Relaxed surfaces of Hf2O3S (P21/c)

Miller indices refer to the conventional cell with roughly a = 11.4 Å, b = 5.1 Å, c = 5.2 Å, beta = 93.8°. A slab's termination, or an adsorbate's site, needn't be the most stable one. Unless it was free, the lattice is the bulk crystal's, which may come from another functional.

A (100) slab (8 Hf, 12 O and 4 S atoms), relaxed in r2SCAN:
24
Lattice="5.0695 0 0 0 5.1884 0 0 0 24.8271" pbc="T T F"
S 4.948 0.984 7.378
S 2.656 3.578 7.378
Hf 2.57 0.775 8.574
Hf 5.034 3.37 8.574
O 1.435 2.061 9.73
O 1.099 4.655 9.73
O 4.008 2.522 10.049
O 3.596 5.116 10.049
Hf 0.143 0.956 11.038
Hf 2.392 3.55 11.038
O 1.093 2.487 12.191
O 1.441 5.082 12.191
O 3.976 1.268 12.636
O 3.628 3.862 12.636
Hf 2.678 0.205 13.789
Hf 4.926 2.799 13.789
O 1.062 1.233 14.778
O 1.473 3.828 14.778
O 3.634 1.694 15.097
O 3.97 4.289 15.097
Hf 0.035 0.386 16.253
Hf 2.499 2.98 16.253
S 2.413 0.177 17.45
S 0.121 2.771 17.45

A (011) slab (24 Hf, 36 O and 12 S atoms), relaxed in r2SCAN with the first 24 atoms held:
72
Lattice="7.2539 0 0 -0.5126 11.4636 0 0 0 24.6606" pbc="T T F"
O 1.869 11.313 11.123
O 6.17 2.132 11.238
O 2.736 2.306 11.301
Hf 4.499 3.464 11.314
Hf 0.813 3.462 11.374
S 0.856 6.188 11.444
S 4.451 6.187 11.477
O 6.267 8.448 11.477
Hf 4.577 9.725 11.538
O 2.701 8.616 11.675
Hf 0.765 9.716 11.727
O 6.347 10.892 11.936
O 3.929 11.243 12.724
Hf 2.77 0.955 12.934
O 0.834 2.055 12.985
Hf 6.212 0.947 13.123
O 4.521 2.224 13.184
S 2.679 4.483 13.217
S 6.338 4.485 13.184
Hf 2.721 7.21 13.286
Hf 6.289 7.207 13.347
O 0.799 8.365 13.359
O 4.618 8.54 13.423
O 1.153 10.822 13.538
O 2.575 3.42 7.098
O 5.745 0.157 7.45
O 6.277 3.025 7.47
S 4.467 6.347 7.797
S 0.756 6.453 7.801
Hf 4.362 3.834 7.918
O 2.629 8.748 7.936
Hf 0.838 3.94 7.95
O 6.203 9.008 8.028
O 2.451 11.213 8.047
Hf 0.842 9.75 8.135
Hf 4.3 10.012 8.193
Hf 6.235 1.216 9.001
O 0.156 11.387 9.114
O 4.298 2.231 9.229
O 0.889 2.377 9.36
Hf 2.479 1.014 9.52
Hf 2.657 7.33 9.588
Hf 6.208 7.347 9.581
S 2.642 4.684 9.732
O 4.394 8.556 9.749
S 6.255 4.662 9.779
O 0.9 8.716 9.815
O 4.542 11.112 9.885
O 2.634 1.956 14.846
O 5.734 11.023 14.776
O 6.395 2.115 14.912
S 0.892 5.987 14.929
S 4.533 6.009 14.882
Hf 0.878 3.342 15.072
Hf 4.58 3.325 15.079
Hf 1.055 9.657 15.14
O 2.646 8.295 15.301
O 6.49 8.441 15.432
O 2.866 10.748 15.547
Hf 4.553 9.455 15.66
Hf 6.489 0.66 16.468
Hf 2.693 0.921 16.525
O 4.586 1.663 16.633
O 0.571 10.922 16.614
O 0.906 1.923 16.725
Hf 2.697 6.731 16.71
Hf 6.427 6.838 16.743
S 2.779 4.218 16.859
S 6.322 4.325 16.864
O 4.512 7.647 17.191
O 5.044 10.514 17.211
O 0.96 7.252 17.563

A (11-1) slab (24 Hf, 36 O and 12 S atoms), relaxed in r2SCAN with the first 27 atoms held:
72
Lattice="7.2539 0 0 3.1984 11.8714 0 0 0 26.0743" pbc="T T F"
O 2.381 2.251 10.998
S 6.338 7.295 11.547
S 2.679 7.304 11.578
Hf 5.09 0.866 11.878
O 6.859 2.099 11.902
Hf 1.278 0.916 12.061
O 8.088 4.921 12.099
O 4.521 5.142 12.237
O 9.978 11.502 12.21
O 6.412 11.724 12.347
Hf 2.77 3.857 12.386
O 4.442 2.674 12.545
Hf 6.212 3.907 12.568
S 4.567 9.341 12.868
S 8.162 9.349 12.9
O 1.666 2.521 13.448
Hf 4.524 6.723 13.633
Hf 8.21 6.707 13.575
O 2.627 5.415 13.909
O 6.447 5.6 13.917
O 1.312 0.127 14.028
O 5.131 0.313 14.035
Hf 6.432 10.876 14.311
Hf 10 10.892 14.369
O 6.092 3.206 14.496
S 2.795 8.249 15.045
S 6.39 8.258 15.076
O 5.677 1.712 7.461
O 2.967 1.368 8.141
Hf 4.825 0.228 8.57
O 9.918 11.108 8.618
Hf 4.554 11.854 8.631
O 4.364 4.205 8.712
O 8.086 4.351 8.682
O 6.341 10.796 8.688
Hf 6.179 3.04 8.783
O 0.658 1.831 9.085
Hf 2.423 3.058 9.108
S 4.475 8.343 9.291
S 8.153 8.29 9.294
O 5.11 1.708 9.946
Hf 4.491 5.795 10.189
Hf 8.056 5.788 10.228
O 6.223 4.643 10.378
O 2.687 4.751 10.43
O 8.123 11.073 10.47
O 4.578 11.23 10.508
Hf 6.373 9.801 10.629
Hf 2.665 9.838 10.704
Hf 1.581 1.913 15.36
O 3.343 3.094 15.458
O 4.558 5.836 15.589
O 8.209 6.091 15.649
Hf 5.076 1.975 15.749
O 3.177 0.658 15.934
O 6.985 0.865 16.032
Hf 6.456 4.835 16.014
Hf 2.652 4.988 15.983
S 4.592 10.189 16.221
S 8.235 10.227 16.176
O 1.008 3.65 16.253
O 5.54 3.372 17.015
Hf 4.605 7.627 17.049
Hf 8.197 7.729 17.055
O 2.808 6.398 17.432
O 6.368 6.422 17.372
Hf 6.415 11.406 17.769
Hf 10.107 11.5 17.756
O 5.034 0.367 18.179
O 1.454 0.251 18.408
S 2.778 9.02 18.512
S 6.421 8.987 18.559

A (111) slab (32 Hf, 48 O and 16 S atoms), relaxed in r2SCAN:
96
Lattice="7.2539 0 0 3.0304 12.1735 0 0 0 28.4231" pbc="T T F"
O 6.121 7.712 7.681
O 2.631 7.914 7.747
O 8.787 10.741 7.872
S 2.59 3.899 7.97
S 6.226 3.953 7.972
Hf 4.413 8.863 8.143
Hf 7.827 9.109 8.24
O 6.069 10.183 8.417
O 2.501 1.136 8.805
O 6.256 1.227 8.769
Hf 2.597 6.228 9.094
Hf 6.213 6.208 9.155
Hf 4.352 2.241 9.276
Hf 0.778 2.297 9.296
O 8.026 7.227 9.304
O 3.741 10.355 9.279
O 4.415 7.414 9.503
Hf 9.269 11.533 9.671
Hf 5.496 11.468 9.994
O 8.159 9.656 10.122
O 4.386 0.28 10.299
S 4.423 4.666 10.376
S 8.048 4.664 10.429
O 0.749 0.386 10.501
O 2.607 6.791 11.094
O 6.273 6.947 11.219
O 5.316 9.706 11.309
S 6.232 2.542 11.41
S 2.642 2.557 11.4
Hf 8.149 7.994 11.425
Hf 4.332 7.979 11.689
O 2.626 9.034 12.069
O 9.197 11.844 12.106
O 5.717 12.007 12.142
Hf 6.304 5.077 12.414
Hf 2.615 5.063 12.474
Hf 0.759 0.867 12.587
Hf 4.481 0.91 12.559
O 4.416 6.186 12.826
O 8.15 6.366 12.913
O 7.445 9.186 12.868
Hf 5.763 10.273 13.354
O 4.742 8.515 13.628
Hf 9.192 10.215 13.557
S 4.463 3.46 13.696
S 8.112 3.47 13.669
O 3.848 11.255 13.761
O 7.495 11.402 13.949
O 6.323 5.57 14.474
S 6.325 1.339 14.727
O 2.717 5.716 14.662
S 2.677 1.329 14.754
O 9.077 8.456 14.795
Hf 4.626 6.757 14.866
Hf 8.056 6.699 15.069
O 5.669 10.606 15.51
O 6.374 7.786 15.555
O 9.403 10.786 15.597
Hf 2.775 3.932 15.836
Hf 6.308 3.888 15.864
Hf 3.95 11.909 15.949
Hf 7.515 11.895 16.009
O 8.102 4.965 16.281
O 4.622 5.128 16.317
O 3.939 7.938 16.354
Hf 9.487 8.993 16.734
S 0.892 2.241 17.023
S 4.556 2.256 17.013
Hf 5.67 8.977 16.998
O 8.503 7.266 17.114
O 7.546 10.025 17.204
O 3.958 10.181 17.329
O 2.786 4.412 17.922
S 2.74 0.134 17.994
S 6.365 0.132 18.047
O 6.402 4.518 18.124
O 5.66 7.316 18.301
Hf 8.323 5.503 18.429
Hf 4.55 5.439 18.752
O 9.404 9.557 18.92
Hf 2.757 2.502 19.127
Hf 6.436 2.558 19.147
O 2.823 6.617 19.144
O 5.793 9.745 19.119
Hf 3.968 10.744 19.329
Hf 7.606 10.764 19.268
O 1.034 3.662 19.618
O 4.533 3.572 19.654
O 7.75 6.789 20.006
Hf 5.992 7.863 20.183
Hf 2.152 8.109 20.281
S 4.563 0.845 20.451
S 0.944 0.9 20.453
O 5.032 6.231 20.551
O 3.934 9.058 20.676
O 7.698 9.26 20.742

A (10-1) slab (24 Hf, 36 O and 12 S atoms), relaxed in r2SCAN:
72
Lattice="5.0695 0 0 0 12.2947 0 0 0 31.9734" pbc="T T F"
O 3.168 8.516 7.927
S 2.486 5.209 8.201
Hf 4.138 6.977 8.461
O 1.099 10.861 9.244
O 0.618 7.805 9.503
Hf 2.118 9.225 9.521
O 3.477 0.341 10.243
S 5.069 4.601 10.346
O 3.253 7.274 10.251
O 3.776 9.751 10.592
Hf 2.452 5.427 10.732
Hf 4.932 11.335 10.705
Hf 4.879 7.845 11.512
O 1.218 9.351 11.531
Hf 2.702 1.014 11.875
S 0.133 1.966 12.14
O 1.343 6.498 12.156
O 1.323 11.782 12.245
S 2.586 3.589 12.528
O 3.88 6.16 12.469
O 3.856 11.625 12.632
Hf 0.027 4.589 13.023
O 3.673 8.588 12.958
Hf 2.366 10.119 13.124
Hf 2.643 6.919 13.95
Hf 0.023 0.191 14.103
O 1.346 8.51 14.094
S 2.589 1.148 14.536
O 1.193 5.441 14.578
O 1.212 10.899 14.732
O 3.705 5.206 14.819
O 3.705 10.562 14.933
S 0.033 2.69 15.109
O 3.909 7.629 15.421
Hf 2.473 3.728 15.548
Hf 0.129 9.196 15.613
Hf 4.94 5.958 16.36
Hf 2.597 11.426 16.425
O 1.161 7.526 16.552
S 5.036 0.169 16.864
O 1.364 4.592 17.041
O 3.858 4.255 17.241
O 1.365 9.948 17.154
S 2.48 1.711 17.438
O 3.877 9.713 17.396
Hf 5.046 2.668 17.87
O 3.724 6.644 17.879
Hf 2.427 8.235 18.023
Hf 2.704 5.035 18.849
O 1.397 6.566 19.016
Hf 5.043 10.565 18.951
O 1.213 3.529 19.341
S 2.483 11.565 19.445
O 1.189 8.994 19.504
O 3.747 3.372 19.729
S 4.937 0.894 19.833
O 3.726 8.656 19.817
Hf 2.367 1.845 20.099
O 3.851 5.803 20.442
Hf 0.191 7.309 20.462
Hf 2.618 9.727 21.241
Hf 0.138 3.819 21.269
O 1.293 5.403 21.382
S 0.001 10.553 21.628
O 1.593 2.519 21.73
O 1.817 7.88 21.722
Hf 2.952 5.929 22.453
O 4.452 7.349 22.471
O 3.971 4.293 22.729
Hf 0.931 8.177 23.513
S 2.583 9.945 23.773
O 1.901 6.638 24.047

A (010) slab (24 Hf, 36 O and 12 S atoms), relaxed in r2SCAN with the first 30 atoms held:
72
Lattice="5.1884 0 0 -0.7166 11.4527 0 0 0 30.1198" pbc="T T F"
O 4.593 0.192 12.378
O 2.303 2.655 12.475
O -0.248 8.975 12.481
O 4.897 2.655 12.575
O 2.346 8.975 12.57
O 1.999 0.192 12.672
Hf 3.508 1.376 13.66
Hf 0.943 3.812 13.835
S 3.533 4.914 13.815
S 0.939 6.539 13.77
Hf 3.529 7.64 13.75
Hf 0.964 10.077 13.925
O 2.472 11.26 14.913
O 2.126 2.477 15.015
O -0.425 8.798 15.01
O 4.72 2.477 15.104
O 2.169 8.798 15.11
O -0.122 11.26 15.207
Hf 3.558 10.077 16.195
Hf 3.537 3.812 16.285
S 0.938 4.914 16.304
S 3.533 6.539 16.35
Hf 0.934 7.64 16.369
Hf 0.914 1.376 16.46
O 4.593 0.192 17.448
O 2.303 2.655 17.545
O 4.897 2.655 17.645
O -0.248 8.975 17.55
O 2.346 8.975 17.639
O 1.999 0.192 17.741
O 2.276 0.394 7.577
O -0.115 2.465 7.671
O 2.624 8.942 7.7
S 0.681 6.497 8.54
Hf 3.477 1.609 8.575
S 3.236 4.706 8.647
Hf 1.369 10.253 8.717
Hf 3.341 7.548 8.821
Hf 0.639 3.788 8.885
O 2.83 11.317 9.664
O 2.02 2.419 9.84
O -0.412 8.779 9.781
O 2.182 8.847 10.14
O 4.63 2.505 10.172
O 0.152 11.17 10.206
Hf 3.687 10.044 11.093
Hf 3.481 3.874 11.278
S 0.862 4.931 11.29
S 3.458 6.541 11.293
Hf 0.902 7.661 11.254
Hf 0.913 1.35 11.397
Hf 3.508 1.35 18.723
Hf 0.887 3.874 18.842
S 3.456 4.931 18.83
S 0.864 6.541 18.827
Hf 3.496 7.661 18.866
Hf 1.093 10.044 19.027
O 2.035 2.505 19.948
O 2.746 11.17 19.914
O -0.412 8.847 19.98
O 4.614 2.419 20.28
O 2.183 8.779 20.339
O 0.236 11.317 20.456
Hf 3.234 3.788 21.235
Hf 0.747 7.548 21.298
Hf 3.963 10.253 21.403
Hf 0.883 1.609 21.545
S 0.642 4.706 21.473
S 3.275 6.497 21.58
O 2.479 2.465 22.448
O 0.03 8.942 22.42
O 4.87 0.394 22.542

A (110) slab (24 Hf, 36 O and 12 S atoms), relaxed in r2SCAN with the first 26 atoms held:
72
Lattice="5.1884 0 0 -0.7166 12.5245 0 0 0 28.6388" pbc="T T F"
O 3.877 9.169 11.867
O 1.283 9.05 12.136
Hf 3.537 0.425 12.269
Hf 0.964 7.109 12.647
S 0.938 1.424 12.733
O 4.18 11.341 13.044
O 1.586 11.381 12.953
O 4.763 5.5 13.121
O 2.169 5.46 13.213
S 3.533 2.892 13.433
Hf 2.791 9.733 13.519
Hf 0.934 3.891 13.896
O 2.472 7.791 14.03
O -0.122 7.672 14.298
Hf 3.558 6.19 14.722
Hf 0.226 11.89 14.664
S 3.533 0.38 15.092
O 1.409 10.191 15.204
O 4.003 10.155 15.285
O -0.248 4.634 15.516
O 2.346 4.598 15.597
S 0.939 1.885 15.708
Hf 3.529 2.9 16.137
Hf 0.197 8.599 16.079
O 3.877 7.117 16.503
O 1.283 6.998 16.771
O 1.954 10.805 7.443
S 0.906 3.549 7.895
Hf 3.49 2.555 8.158
Hf 1.075 9.282 8.34
O 4.721 0.88 8.358
O 2.222 0.973 8.38
O -0.235 7.622 8.547
O 2.219 7.641 8.55
S 3.516 5.013 8.825
Hf 2.68 11.891 8.961
Hf 0.952 6.068 9.291
O -0.44 10.009 9.489
Hf 0.851 1.385 9.926
O 2.167 9.908 9.856
Hf 3.583 8.2 10.01
S 3.516 2.48 10.578
O 1.387 12.306 10.565
O 3.999 12.283 10.663
O -0.297 6.719 10.914
O 2.307 6.687 10.942
S 0.92 3.955 11.052
Hf 0.195 10.614 11.43
Hf 3.522 4.973 11.496
Hf 2.835 10.871 16.92
Hf 0.955 5.041 17.215
S 0.234 11.894 17.39
O 1.626 9.303 17.583
O 4.194 9.293 17.67
O 4.854 3.416 17.842
O 2.264 3.482 17.817
S 3.529 0.817 17.907
Hf 2.85 7.652 18.268
O 4.539 5.769 18.488
Hf 0.989 1.872 18.583
O 1.95 5.718 19.086
Hf 0.279 9.811 19.265
Hf 3.615 4.004 19.502
O 4.169 8.061 19.846
O 1.441 8.209 19.817
S 2.872 10.843 19.763
O 4.82 2.382 20.096
O 2.322 2.452 20.123
Hf 0.235 6.522 20.075
Hf 3.564 0.794 20.33
S 0.273 12.34 20.563
O 4.399 5.091 20.982

A (42-1) slab (48 Hf, 72 O and 24 S atoms), relaxed in r2SCAN:
144
Lattice="11.5489 0 0 -5.0945 14.4403 0 0 0 26.1694" pbc="T T F"
O 8.681 5.515 7.629
S -2.416 8.384 7.67
O 9.743 2.244 7.838
O 6.255 13.228 7.787
O 2.552 1.101 8.21
Hf 7.119 6.703 8.218
O 6.337 4.755 8.342
Hf 9.882 0.224 8.358
Hf 8.014 3.502 8.397
O 0.341 4.752 8.468
S 0.929 7.535 8.508
O 3.871 12.773 8.541
O 7.27 1.649 8.618
Hf 5.484 11.489 8.725
O -1.883 12.465 8.66
S 3.433 9.823 8.761
Hf -3.463 13.9 8.772
Hf -1.237 6.237 8.887
O 0.048 0.931 9.119
S 6.575 9.147 9.123
Hf -0.339 2.966 9.214
S 4.448 6.824 9.201
O 3.625 3.995 9.255
Hf -2.603 10.507 9.361
O 9.561 4.165 9.563
O 1.304 11.679 9.574
O -4.146 11.87 9.634
O 4.816 0.595 9.692
Hf 2.027 5.354 9.673
Hf 3.211 1.956 9.891
Hf -0.191 12.997 9.973
O 9.272 0.203 10.189
O 1.426 3.216 10.263
O 7.288 3.505 10.322
Hf 5.358 4.659 10.266
Hf 1.064 9.759 10.292
S 7.925 6.377 10.434
O -0.885 10.947 10.395
Hf 6.584 1.403 10.489
Hf 3.109 12.443 10.466
O 2.312 0.02 10.56
S -1.295 8.214 10.594
O 5.08 11.612 10.637
O 1.689 13.854 10.68
Hf 4.354 8.935 10.948
O 4.948 2.698 11.004
O 10.615 2.618 11.196
S -0.212 5.542 11.322
S 2.136 7.508 11.308
O -3.154 10.278 11.403
O 2.751 10.526 11.454
Hf 8.947 3.976 11.605
O 6.501 13.671 11.841
Hf 6.833 11.67 11.856
O -0.422 12.913 11.939
Hf 10.091 0.606 12.003
O 8.277 1.895 12.046
O 2.655 1.977 12.054
S 3.146 4.833 12.09
S 5.503 6.779 12.145
O 6.037 9.632 12.115
Hf 7.921 8.385 12.162
O 0.424 9.873 12.349
O 3.873 13.281 12.333
Hf 0.876 3.322 12.392
Hf -1.408 11.045 12.478
Hf 1.86 0.052 12.597
O -2.891 12.466 12.556
O 5.926 1.14 12.816
O 0.283 1.392 13.01
S 6.604 4.129 13.004
Hf -0.315 7.735 13.018
Hf 4.333 2.543 13.152
S 8.962 6.15 13.165
O 3.735 8.887 13.16
O -1.908 9.139 13.353
Hf 2.158 10.227 13.573
O 1.814 12.253 13.613
Hf 0.332 13.674 13.691
O 3.593 0.405 13.82
Hf 3.141 6.957 13.777
O 6.599 11.438 13.836
Hf 7.645 1.894 14.007
S 10.063 3.5 14.024
O 9.529 0.647 14.054
S 0.872 5.446 14.08
O 1.363 8.301 14.115
O 7.29 8.384 14.124
Hf 5.475 9.673 14.167
O -0.654 11.806 14.231
O 3.971 11.048 14.329
Hf 3.639 13.049 14.314
Hf 6.619 6.303 14.564
O -3.828 14.193 14.715
O 7.172 0.001 14.766
S 4.229 4.737 14.847
S 1.882 2.77 14.861
O 4.952 7.661 14.973
Hf -0.336 1.344 15.221
O -0.93 7.581 15.165
O -2.766 10.865 15.489
O 5.392 13.107 15.532
S 5.313 2.065 15.576
O 1.706 10.259 15.61
S 7.642 3.902 15.735
Hf -2.566 8.876 15.68
Hf -4.185 12.277 15.704
O 8.279 6.774 15.847
O -0.192 13.772 15.774
Hf 2.953 0.52 15.878
Hf -1.34 5.62 15.904
O 2.592 7.063 15.907
O 6.295 10.076 15.98
Hf -0.886 11.722 16.196
Hf 0.807 8.323 16.278
Hf 1.991 4.925 16.496
O -0.799 9.684 16.478
O 3.07 12.85 16.535
O 6.005 6.114 16.606
O -2.38 13.04 16.596
Hf 1.526 14.212 16.808
O 0.393 6.284 16.914
S 8.992 1.132 17.046
S -0.43 3.455 16.969
Hf 4.357 7.313 16.955
O 3.97 9.348 17.05
Hf 5.255 4.042 17.283
S 0.585 0.456 17.409
Hf 2.386 10.819 17.398
Hf 4.988 13.23 17.445
O 0.806 12.255 17.509
O 8.297 8.63 17.551
O 6.601 11.946 17.629
S 3.089 2.744 17.661
O 3.677 5.527 17.701
O 9.23 5.524 17.827
Hf 7.553 6.777 17.773
Hf 5.685 10.055 17.811
Hf 8.448 3.576 17.952
O 1.466 9.178 17.96
O 5.824 8.034 18.331
O 4.217 11.491 18.382
S 6.434 1.895 18.5
O 6.885 4.764 18.54

A (11-1) slab (24 Hf, 36 O and 12 S atoms), relaxed in r2SCAN with the first 28 atoms held:
72
Lattice="7.2539 0 0 3.1984 11.8714 0 0 0 25.3836" pbc="T T F"
O 2.459 3.505 10.88
O 6.279 3.691 10.887
O 4.342 10.089 10.998
O 8.161 10.275 11.006
Hf 2.578 8.982 11.34
Hf 6.264 8.967 11.281
O 5.924 1.297 11.467
S 2.627 6.34 12.015
S 6.222 6.349 12.047
Hf 4.577 11.783 12.347
O 3.148 1.145 12.37
Hf 8.019 11.832 12.529
O 4.377 3.966 12.568
O 8.064 4.187 12.705
O 6.267 10.548 12.678
O 9.955 10.769 12.816
Hf 6.313 2.903 12.854
O 0.731 1.719 13.013
Hf 2.501 2.952 13.037
S 8.11 8.386 13.337
S 4.451 8.395 13.368
O 5.209 1.567 13.917
Hf 4.499 5.753 14.044
Hf 8.067 5.768 14.102
O 6.17 4.46 14.378
O 2.736 4.646 14.385
O 8.053 11.044 14.496
O 4.618 11.23 14.504
O 4.391 8.277 7.213
O 8.044 8.769 7.474
O 2.024 0.564 7.925
Hf 2.631 7.861 8.092
Hf 6.172 7.931 8.09
S 6.252 5.47 8.419
S 2.561 5.355 8.472
O 6.534 0.154 8.636
Hf 8.115 10.678 8.969
Hf 4.312 11.121 9.04
O 7.882 2.876 9.145
O 6.152 9.825 9.136
Hf 2.529 2.002 9.249
O 4.379 3.077 9.225
O 2.685 9.622 9.152
O 4.202 0.585 9.457
Hf 6.022 1.969 9.579
S 4.419 7.432 10.015
S 8.032 7.495 10.034
O 1.456 0.654 10.413
Hf 8.039 4.735 10.384
Hf 4.355 4.778 10.511
Hf 2.722 9.958 14.873
O 2.423 2.21 14.97
Hf 6.293 10 15
S 6.3 7.24 15.349
S 2.658 7.303 15.369
Hf 5.111 0.894 15.805
O 6.93 2.279 15.926
Hf 1.35 0.861 16.135
O 8.179 4.91 16.247
O 4.392 5.113 16.231
O 9.952 11.658 16.158
O 6.449 11.859 16.239
Hf 2.765 3.614 16.344
Hf 6.216 4.057 16.414
O 4.599 2.71 16.748
S 4.516 9.38 16.911
S 8.08 9.265 16.964
Hf 8.159 6.804 17.293
Hf 4.446 6.874 17.291
O 1.855 2.3 17.459
O 6.287 5.966 17.909
O 2.687 6.458 18.171
